Relaxed point defects in V9Fe3Ga4 (Pm)

Each is one defect in a periodic cell, named by the atoms that it adds and removes. Nearby atoms may have rearranged, and its site needn't be the most stable one. Unless it was free, the lattice is the bulk crystal's, which may come from another functional.

Rh in place of one Fe atom (Fe11Ga16RhV36, net moment 5.1 μB), relaxed in r2SCAN:
64
Lattice="9.422 0 -0.0193 -0.0212 0 9.4353 -4.711 -9.3397 0.0097" pbc="T T T"
Ga -1.155 -7.005 0.003
Ga 3.516 -7.005 -0.005
V -2.338 -4.663 0.012
V 2.379 -4.668 0.002
Ga -1.171 -2.335 0.024
Ga 3.54 -2.335 0.015
V 2.373 -0.007 0.003
V 7.09 -0.002 -0.008
Rh -3.531 -7.005 1.203
Fe 1.181 -7.005 1.189
Fe 1.181 -2.34 1.197
Fe 5.892 -2.33 1.187
Ga 1.196 -9.335 2.353
V -1.147 -8.185 2.39
V 3.553 -8.185 2.382
V -1.147 -5.824 2.39
V 3.553 -5.824 2.382
Ga 1.196 -4.675 2.353
Ga 5.909 -4.646 2.368
V -1.148 -3.522 2.391
V 3.557 -3.525 2.382
V 3.563 -1.148 2.381
V 8.268 -1.145 2.373
Ga 1.198 -0.024 2.378
V 5.874 -2.321 3.549
V 1.163 -7.005 3.552
V 5.874 -7.005 3.612
V 1.163 -2.349 3.559
V -4.689 -9.337 4.721
Fe -2.356 -9.337 4.731
Ga -1.187 -7.005 4.735
Ga 3.502 -7.005 4.726
Fe -2.356 -4.673 4.731
V 0.023 -4.669 4.702
Fe 2.356 -4.669 4.711
V 4.733 -4.673 4.702
Ga 3.513 -2.335 4.727
Ga 8.224 -2.335 4.717
V 4.734 -0.001 4.692
Fe 7.067 -0.001 4.702
Fe 1.164 -7.005 5.891
Fe 5.87 -7.005 5.883
Fe 1.164 -2.336 5.897
Fe 5.875 -2.334 5.887
Ga 1.168 -9.338 7.066
V -1.206 -8.177 7.072
V 3.514 -8.179 7.065
V -1.206 -5.833 7.072
V 3.514 -5.831 7.065
Ga 1.168 -4.671 7.066
Ga 5.879 -4.661 7.061
V -1.2 -3.505 7.083
V 3.508 -3.506 7.072
V 3.511 -1.165 7.073
V 8.219 -1.164 7.062
Ga 1.168 -0.009 7.071
V 5.866 -7.005 8.21
V 1.155 -7.005 8.258
V 1.157 -2.34 8.272
V 5.868 -2.33 8.262
V -0.041 -4.67 9.432
V 4.678 -4.665 9.425
V 4.67 0 9.423
V 9.389 -0.005 9.415

Rh in place of one Ga atom (Fe12Ga15RhV36, net moment 6.5 μB), relaxed in r2SCAN:
64
Lattice="9.422 0 -0.0193 -0.0212 0 9.4353 -4.711 -9.3397 0.0097" pbc="T T T"
V 2.359 -9.316 0.001
V 4.715 -9.317 -0.006
Rh -1.174 -7.005 0.044
Ga 3.537 -7.005 0.008
V -2.317 -4.662 0.019
V 2.359 -4.693 0.001
V 4.715 -4.693 -0.006
Ga 3.538 -2.364 0.008
Ga 8.249 -2.305 -0.002
V 2.394 -0.008 0.009
Fe 1.213 -7.005 1.2
Fe 5.858 -7.005 1.197
Fe 1.181 -2.333 1.198
Fe 5.892 -2.337 1.189
Ga 5.903 -0.004 2.348
V -1.156 -8.179 2.379
V 3.556 -8.182 2.387
V -1.156 -5.83 2.379
V 3.556 -5.827 2.387
Ga 1.192 -4.666 2.358
Ga 5.905 -4.667 2.354
V -1.154 -3.511 2.366
V 3.557 -3.531 2.379
V 3.557 -1.159 2.357
V 8.268 -1.139 2.37
Ga 1.194 -0.003 2.364
V 5.878 -7.005 3.543
V 5.874 -2.336 3.544
V 1.157 -7.005 3.552
V 1.163 -2.334 3.553
Ga -1.203 -7.005 4.72
Ga 3.51 -7.005 4.734
Fe -2.353 -4.661 4.721
V 0.018 -4.664 4.702
Fe 2.354 -4.665 4.715
V 4.733 -4.668 4.701
Ga 3.512 -2.336 4.726
Ga 8.223 -2.334 4.717
V 0.022 -0.002 4.711
Fe 2.358 -0.009 4.711
V 4.729 -0.006 4.692
Fe 7.065 -0.005 4.705
Fe -3.527 -7.005 5.917
Fe 1.136 -7.005 5.902
Fe 1.163 -2.33 5.899
Fe 5.874 -2.34 5.89
Ga -3.538 -9.339 7.08
V -1.192 -8.164 7.056
V 3.513 -8.177 7.068
V -1.192 -5.846 7.056
V 3.513 -5.832 7.068
Ga 1.169 -4.668 7.065
Ga 5.884 -4.671 7.061
V -1.198 -3.513 7.093
V 3.511 -3.527 7.064
V 3.513 -1.157 7.083
V 8.222 -1.142 7.055
Ga 5.88 -0.002 7.055
V -3.541 -7.005 8.3
V 1.142 -7.005 8.283
V 1.155 -2.335 8.271
V 5.866 -2.335 8.261
V -0.05 -4.656 9.434
V 4.661 -0.014 9.425

Ag in place of one V atom (AgFe12Ga16V35, net moment 7.6 μB), relaxed in r2SCAN:
64
Lattice="9.422 0 -0.0193 -0.0212 0 9.4353 -4.711 -9.3397 0.0097" pbc="T T T"
V -0.019 -9.336 0.007
V 2.385 -9.337 0.015
Ga 3.517 -7.005 0.036
V -2.331 -4.651 0.03
V -0.019 -4.674 0.007
V 2.385 -4.673 0.015
V 4.69 -4.645 0.008
Ga -1.171 -2.337 0.014
Ga 3.54 -2.333 0.005
V 2.38 -0.019 0.021
V 9.401 -0.025 -0.002
Ga -1.146 -7.005 0.052
Fe 1.186 -7.005 1.205
Fe 1.181 -2.332 1.193
Fe 5.892 -2.338 1.183
Fe -3.532 -7.005 1.323
V -1.147 -8.188 2.401
V 3.55 -8.188 2.384
V -1.147 -5.821 2.401
V 3.55 -5.822 2.384
Ga 1.194 -4.67 2.361
Ga 5.905 -4.656 2.354
V -1.15 -3.518 2.382
V 3.555 -3.512 2.37
V 3.561 -1.152 2.372
V 8.266 -1.157 2.361
Ga 1.194 -0.013 2.364
Ga 5.905 0 2.351
V 5.873 -7.005 3.537
V 5.87 -2.333 3.545
V 1.161 -7.005 3.558
V 1.159 -2.337 3.555
Fe -2.361 -9.336 4.721
Ga -1.187 -7.005 4.738
Ga 3.498 -7.005 4.72
Fe -2.361 -4.674 4.721
V 0.023 -4.665 4.712
Fe 2.352 -4.665 4.723
V 4.725 -4.665 4.687
Ga 3.507 -2.33 4.723
Ga 8.218 -2.34 4.713
V 0.014 -0.004 4.697
V 4.734 -0.005 4.702
Fe 7.063 -0.005 4.713
Fe 5.875 -7.005 5.772
Fe 1.16 -7.005 5.903
Fe 1.158 -2.362 5.891
Fe 5.868 -2.308 5.881
Ga 5.884 -4.636 7.029
V 8.226 -1.151 7.048
Ga 1.173 -0.034 7.039
V -1.164 -8.187 7.073
V 3.487 -8.184 7.051
V -1.164 -5.822 7.073
V 3.487 -5.826 7.051
Ga 1.172 -4.67 7.077
V -1.196 -3.523 7.069
V 3.515 -3.519 7.058
V 3.515 -1.147 7.06
Ga 5.883 0 7.067
Ag -3.551 -7.005 8.268
V 1.156 -7.005 8.279
V 1.156 -2.333 8.266
V 5.867 -2.337 8.256

Ag in place of one Fe atom (AgFe11Ga16V36, net moment 5.6 μB), relaxed in r2SCAN:
64
Lattice="9.422 0 -0.0193 -0.0212 0 9.4353 -4.711 -9.3397 0.0097" pbc="T T T"
V 2.382 -9.337 -0.004
V 2.382 -4.669 -0.004
Ga -1.169 -2.333 0.03
Ga 3.542 -2.332 0.021
Ag -3.517 -7.003 1.204
Fe 1.185 -7.003 1.182
Fe 1.184 -2.332 1.204
Fe 5.895 -2.333 1.194
Ga 5.913 0 2.34
V -1.12 -8.189 2.406
V 3.539 -8.191 2.405
V -1.12 -5.816 2.406
V 3.539 -5.814 2.405
Ga 1.202 -4.666 2.35
Ga 5.913 -4.627 2.38
V -1.144 -3.52 2.399
V 3.564 -3.518 2.392
V 3.567 -1.146 2.39
V 8.275 -1.147 2.382
Ga 1.202 -0.038 2.39
V 1.168 -7.003 3.542
V 1.167 -2.351 3.571
V 5.878 -2.314 3.561
V 5.875 -7.003 3.707
V -4.691 -9.337 4.721
Fe -2.352 -9.335 4.732
Ga -1.165 -7.002 4.74
Ga 3.486 -7.002 4.735
Fe -2.352 -4.669 4.732
V 0.031 -4.666 4.701
Fe 2.357 -4.66 4.711
V 4.731 -4.668 4.702
Ga 3.518 -2.33 4.735
Ga 8.229 -2.335 4.725
V 4.742 0.001 4.691
Fe 7.068 -0.005 4.701
Fe 1.168 -7.003 5.892
Fe 5.863 -7.003 5.889
Fe 1.166 -2.347 5.9
Fe 5.877 -2.319 5.891
Ga 1.171 -9.334 7.066
V -1.205 -8.176 7.068
V 3.518 -8.178 7.063
V -1.204 -5.829 7.068
V 3.518 -5.827 7.063
Ga 1.171 -4.672 7.066
Ga 5.882 -4.634 7.052
V -1.193 -3.505 7.089
V 3.509 -3.502 7.079
V 3.518 -1.161 7.08
V 8.22 -1.164 7.07
Ga 1.171 -0.032 7.061
V 5.87 -7.003 8.099
V 1.16 -7.003 8.253
V 1.159 -2.342 8.279
V 5.87 -2.323 8.269
V -0.033 -9.337 9.43
Ga -1.156 -7.003 9.425
Ga 3.487 -7.003 9.422
V -0.033 -4.668 9.43
V -2.351 -4.638 9.43
V 4.676 -4.638 9.409
V -0.035 -0.028 9.418
V 2.359 -0.028 9.42

Ag in place of one Ga atom (AgFe12Ga15V36, net moment 3.9 μB), relaxed in r2SCAN:
64
Lattice="9.422 0 -0.0193 -0.0212 0 9.4353 -4.711 -9.3397 0.0097" pbc="T T T"
Ga -1.171 -7.019 0.008
Ga 3.543 -7.014 0.015
V -2.332 -4.675 0.018
V 2.382 -4.675 0.011
V 4.696 -4.676 -0.007
Ga -1.167 -2.347 0.022
Ga 3.545 -2.343 0.009
V 2.377 -0.012 0.007
V 4.701 -0.011 -0.01
V 7.095 -0.01 0.001
V 9.407 -0.01 -0.017
Fe -3.527 -6.993 1.221
Fe 1.186 -6.998 1.206
Fe 1.188 -2.328 1.198
Fe 5.896 -2.322 1.188
V -1.16 -8.192 2.336
V -1.182 -5.816 2.315
Ga 5.899 -4.646 2.345
Ga -3.518 -9.332 2.363
Ga 1.196 -9.331 2.355
V 3.564 -8.188 2.385
V 3.557 -5.812 2.367
Ga 1.194 -4.658 2.355
V -1.149 -3.522 2.398
V 3.559 -3.515 2.379
V 3.556 -1.143 2.369
V 8.266 -1.146 2.352
V 1.196 -7.008 3.549
V 5.862 -6.996 3.529
V 1.176 -2.324 3.545
V 5.888 -2.326 3.54
V -4.674 -9.318 4.717
Fe 2.349 -9.324 4.717
Ga 3.524 -6.988 4.728
Fe 2.348 -4.654 4.716
V 4.746 -4.663 4.699
V 0.033 -4.627 4.731
Fe 7.044 -4.573 4.712
Ga 3.529 -2.345 4.723
Ga 8.241 -2.29 4.714
Fe 2.336 -0.063 4.716
V 4.746 -0.011 4.71
Ag -1.216 -6.982 4.762
Fe 1.224 -7.017 5.923
Fe 5.826 -7.017 5.921
Fe 1.177 -2.341 5.901
Fe 5.885 -2.347 5.892
V -1.194 -8.197 7.116
V 3.518 -8.181 7.073
V -1.191 -5.814 7.137
V 3.522 -5.831 7.084
Ga 1.182 -4.672 7.078
Ga 5.885 -4.675 7.063
V -1.193 -3.508 7.067
V 3.519 -3.511 7.07
V 3.519 -1.161 7.066
V 8.232 -1.161 7.072
Ga 1.172 -0.01 7.072
Ga 5.891 -0.014 7.066
V 1.161 -7.009 8.26
V 5.865 -7.008 8.254
V 1.161 -2.338 8.266
V 5.873 -2.338 8.256
V -0.033 -4.677 9.433
